Relaxed point defects in SrO (Fm-3m)

Each is one defect in a periodic cell, named by the atoms that it adds and removes. Nearby atoms may have rearranged, and its site needn't be the most stable one. Unless it was free, the lattice is the bulk crystal's, which may come from another functional.

One Sr vacancy (O32Sr31, net moment 2 μB), relaxed in r2SCAN:
63
Lattice="0 10.3197 0 -10.3197 0 0 0 0 10.3197" pbc="T T T"
O -7.535 0 0
Sr -5.16 0 0
O -2.784 0 0
Sr -7.759 2.561 0
O -5.16 2.594 0
Sr -2.561 2.561 0
O 0 2.784 0
O -7.726 5.16 0
Sr -5.16 5.16 0
O -2.594 5.16 0
Sr 0 5.16 0
O 0 7.535 0
O -5.16 7.726 0
Sr -7.759 7.759 0
Sr -2.561 7.759 0
Sr -7.759 0 2.561
O -5.16 0 2.594
Sr -2.561 0 2.561
O -7.749 2.571 2.571
Sr -5.16 2.576 2.576
O -2.571 2.571 2.571
Sr 0 2.561 2.561
Sr -7.744 5.16 2.576
O -5.16 5.16 2.584
Sr -2.576 5.16 2.576
O 0 5.16 2.594
O -7.749 7.749 2.571
Sr -5.16 7.744 2.576
O -2.571 7.749 2.571
Sr 0 7.759 2.561
O 0 0 2.784
O -7.726 0 5.16
Sr -5.16 0 5.16
O -2.594 0 5.16
Sr 0 0 5.16
Sr -7.744 2.576 5.16
O -5.16 2.584 5.16
Sr -2.576 2.576 5.16
O 0 2.594 5.16
O -7.736 5.16 5.16
Sr -5.16 5.16 5.16
O -2.584 5.16 5.16
Sr 0 5.16 5.16
Sr -7.744 7.744 5.16
O -5.16 7.736 5.16
Sr -2.576 7.744 5.16
O 0 7.726 5.16
O 0 0 7.535
O -5.16 0 7.726
O -7.749 2.571 7.749
Sr -5.16 2.576 7.744
O -2.571 2.571 7.749
Sr -7.744 5.16 7.744
O -5.16 5.16 7.736
Sr -2.576 5.16 7.744
O 0 5.16 7.726
O -7.749 7.749 7.749
Sr -5.16 7.744 7.744
O -2.571 7.749 7.749
Sr -7.759 0 7.759
Sr -2.561 0 7.759
Sr 0 2.561 7.759
Sr 0 7.759 7.759
